Relaxed structures from a DFT study of a vacancy of Si next to interstitial O in Si3N4 (P63/m)

They can include metastable forms, forms that only their symmetry keeps from distorting, and reference structures, such as a clean host or a free molecule. Many lattices were held, and may come from another functional. Learned potentials proposed many of the starting structures, and made any amorphous part.

A supercell with the defect (96 N, 1 O and 71 Si atoms, charge +3, net moment 1 μB), relaxed in HSE06:
168
Lattice="0 -13.173 0 11.4082 -6.5865 0 -3.8027 6.5865 11.6245" pbc="T T T"
N 3.731 -4.562 0.378
N 5.066 -4.65 0.574
Si 11.165 -17.087 0.727
N 8.598 -15.321 0.727
Si 5.999 -14.398 0.726
Si 10.039 -14.316 0.73
Si 1.844 -13.926 0.728
N 5.245 -12.927 0.726
N 1.343 -11.257 0.723
N 8.975 -11.202 0.718
Si 7.395 -10.488 0.725
N -0.008 -8.793 0.733
N 7.592 -8.776 0.72
N 4.812 -8.741 0.72
Si 1.587 -8.124 0.738
Si 9.181 -8.118 0.721
Si 6.218 -7.739 0.709
N 9.018 -6.394 0.718
N 0.913 -2.114 0.731
N 1.414 -6.392 0.757
O 3.06 -3.749 1.257
N 7.546 -4.408 2.119
N 10.343 -17.574 2.177
Si 7.867 -15.896 2.203
N 6.283 -15.114 2.194
N 9.995 -13.378 2.184
N 2.343 -13.33 2.194
Si 5.182 -11.967 2.211
Si 9.778 -11.656 2.183
Si 2.213 -11.568 2.203
N 3.805 -10.952 2.162
N 6.592 -10.989 2.18
Si 4.013 -9.227 2.179
N 2.409 -8.577 2.19
N 9.999 -8.557 2.186
N 6.143 -6.775 2.155
Si 1.284 -5.487 2.231
Si 8.956 -5.452 2.171
Si 5.956 -5.07 2.189
N -0.036 -4.395 2.163
Si 0.147 -2.691 2.216
N 2.713 -4.509 2.399
N 3.794 -2.19 3.536
N 8.641 -15.37 3.637
Si 5.379 -14.67 3.635
Si 10.032 -14.324 3.645
N 5.194 -12.955 3.622
N 1.356 -11.179 3.63
N 8.966 -11.2 3.637
Si -0.242 -10.494 3.636
Si 7.388 -10.482 3.642
N -0.012 -8.788 3.638
N 7.583 -8.766 3.622
N 4.809 -8.747 3.631
Si 9.172 -8.098 3.643
Si 6.206 -7.727 3.631
N 8.988 -6.373 3.63
N 5.189 -4.578 3.642
N 1 -2.177 3.624
Si 2.398 -1.167 3.628
Si 1.581 -8.129 3.656
N 1.371 -6.406 3.673
Si 3.608 -3.9 3.73
Si 5.182 -12.01 5.092
Si 2.209 -11.653 5.067
N 3.798 -10.978 5.066
N 6.58 -10.99 5.085
Si 4.01 -9.259 5.087
N 2.421 -8.566 5.101
N -1.414 -6.794 5.093
N 6.189 -6.78 5.08
Si 1.372 -5.433 5.112
Si 8.982 -5.432 5.092
Si -1.597 -5.067 5.086
Si 6.027 -5.059 5.1
N -0.004 -4.389 5.08
N 2.787 -4.419 5.14
N 7.609 -4.383 5.079
Si 0.196 -2.673 5.092
Si 7.816 -2.671 5.091
N -1.385 -1.964 5.082
N 6.225 -1.965 5.065
N 2.394 -0.211 5.062
N -1.024 2.172 5.09
N 8.625 -15.345 6.539
N 5.218 -12.972 6.53
N 1.38 -11.206 6.514
N 8.98 -11.209 6.538
Si -0.205 -10.503 6.531
Si 7.398 -10.494 6.536
N 7.604 -8.778 6.534
N 4.818 -8.75 6.532
Si 9.193 -8.103 6.54
Si -1.379 -7.741 6.546
Si 6.225 -7.736 6.533
N 9.018 -6.376 6.545
N 5.194 -4.604 6.549
N 1.018 -2.176 6.532
N 3.807 -2.201 6.514
Si 5.398 -1.521 6.531
Si 2.424 -1.164 6.518
N 0.001 -8.787 6.577
Si 1.593 -8.108 6.552
N 1.403 -6.386 6.557
Si 3.603 -3.918 6.575
Si 2.259 1.511 7.925
Si 5.206 -12.023 7.978
N 3.833 -10.976 7.967
N 6.597 -10.999 7.987
Si 4.025 -9.259 7.979
N 2.428 -8.555 8.014
N -1.398 -6.803 8.014
N 6.202 -6.787 7.989
Si 1.381 -5.429 7.994
Si -1.589 -5.068 7.983
Si 6.03 -5.064 7.995
N 0.002 -4.393 7.997
N 2.795 -4.427 8.016
N 7.622 -4.389 8.002
Si 0.208 -2.674 7.983
Si 7.819 -2.677 7.983
N -1.374 -1.971 7.989
N 6.238 -1.972 7.983
N 2.409 -0.211 7.967
Si -2.413 1.154 7.996
N -0.997 2.173 8.006
Si 7.386 -10.484 9.432
N 4.853 -8.776 9.431
N 7.61 -8.776 9.45
Si 6.243 -7.73 9.436
N -2.43 -4.589 9.43
Si 3.614 -3.918 9.449
N 1.015 -2.171 9.435
N 3.805 -2.205 9.427
Si -2.207 -1.531 9.438
Si 5.389 -1.527 9.424
Si 2.427 -1.174 9.409
N -2.39 0.2 9.449
N 5.22 0.198 9.433
N 1.463 2.006 9.375
Si -0.115 2.659 9.395
Si 1.595 -8.087 9.451
Si -1.383 -7.761 9.451
N 1.385 -6.376 9.461
N 5.207 -4.608 9.456
N -2.774 4.391 9.455
N 0.011 -8.797 9.594
Si 2.265 1.476 10.782
N -0.775 1.904 10.849
Si 5.205 -12.047 10.886
N 3.814 -10.998 10.907
N 6.576 -10.991 10.891
Si 4.087 -9.306 10.866
N 2.504 -8.526 10.885
N 6.21 -6.79 10.901
N -1.46 -6.748 10.881
Si 1.379 -5.382 10.867
Si 6.035 -5.066 10.903
Si -1.59 -4.985 10.864
N 0.002 -4.366 10.908
N 2.793 -4.409 10.898
N 7.663 -4.398 10.922
Si 7.777 -2.689 10.868
Si 0.214 -2.643 10.891
N -1.385 -1.979 10.905
N 6.211 -1.986 10.886
N 2.396 -0.222 10.865
Si -2.41 1.094 10.916
